Relaxed surfaces of SrSnTlPb2V3O12 (P-1)

Miller indices refer to the conventional cell with roughly a = 10.2 Å, b = 10.2 Å, c = 7.4 Å, alpha = 90.0°, beta = 90.0°, gamma = 120.0°. A slab's termination, or an adsorbate's site, needn't be the most stable one. Unless it was free, the lattice is the bulk crystal's, which may come from another functional.

A (001) slab (48 O, 8 Pb, 4 Sn, 4 Sr, 4 Tl and 12 V atoms), relaxed in r2SCAN:
80
Lattice="10.0356 0 0 -4.9399 9.0919 0 0 0 29.2443" pbc="T T F"
O 2.999 0.761 7.739
O 8.107 2.624 7.841
O 4.071 5.853 7.845
Sn 0.003 6.089 7.756
V 3.896 0.204 9.004
Tl 7.742 0.191 9.018
O -0.918 7.509 9.018
O 5.428 0.933 9.064
O 1.615 6.192 9.108
V 7.995 3.552 9.168
O 6.482 4.426 9.231
O -0.703 4.707 9.201
V 3.217 5.476 9.18
Pb 1.52 2.196 9.251
Pb 6.147 6.614 9.295
O 3.106 3.745 9.394
O 3.041 0.865 10.376
O 7.912 2.462 10.517
O 4.206 6.106 10.471
Sr 5.112 2.83 10.693
Sr -0.026 6.286 11.129
O -2.859 6.578 11.445
O 0.911 2.908 11.525
O 1.972 8.258 11.495
O 1.955 5.364 12.435
O -1.35 4.611 12.587
Pb -1.195 2.376 12.694
O 3.479 2.98 12.704
V 1.897 3.648 12.729
O 5.864 4.368 12.707
O -0.444 8.194 12.722
O 5.986 1.564 12.813
V -2.845 5.472 12.758
Pb 3.578 6.864 12.796
V 1.098 8.893 12.815
Tl -2.754 9.028 12.804
Sn 5.083 2.966 14.195
O 1.143 3.357 14.199
O -2.805 6.331 14.199
O 1.916 8.242 14.154
O 7.85 2.788 15.045
O 3.902 5.762 15.046
Sn -0.038 6.153 15.049
O 3.129 0.877 15.09
Tl 7.799 0.091 16.441
V 3.947 0.226 16.429
Pb 1.467 2.255 16.448
O -0.941 7.555 16.431
O 5.489 0.925 16.523
V 7.89 3.647 16.486
O -0.819 4.751 16.537
V 3.148 5.471 16.516
O 1.566 6.139 16.54
Pb 6.24 6.743 16.55
O 6.395 4.508 16.658
O 3.09 3.755 16.809
O 3.073 0.861 17.749
O 4.134 6.21 17.719
O 7.904 2.541 17.799
Sr 5.071 2.833 18.115
Sr -0.067 6.289 18.551
O -2.867 6.657 18.727
O 0.839 3.013 18.773
O 2.004 8.254 18.868
O 1.939 5.374 19.85
Pb -1.102 2.505 19.949
O 5.748 4.412 20.044
O -1.437 4.693 20.013
Pb 3.525 6.923 19.993
O 3.43 2.927 20.136
V 1.828 3.643 20.065
V -2.95 5.567 20.076
O 5.963 1.61 20.226
O -0.383 8.186 20.18
Tl -2.697 8.928 20.226
V 1.149 8.915 20.241
O 0.974 3.266 21.399
O -3.062 6.495 21.403
Sn 5.042 3.03 21.489
O 2.046 8.358 21.506
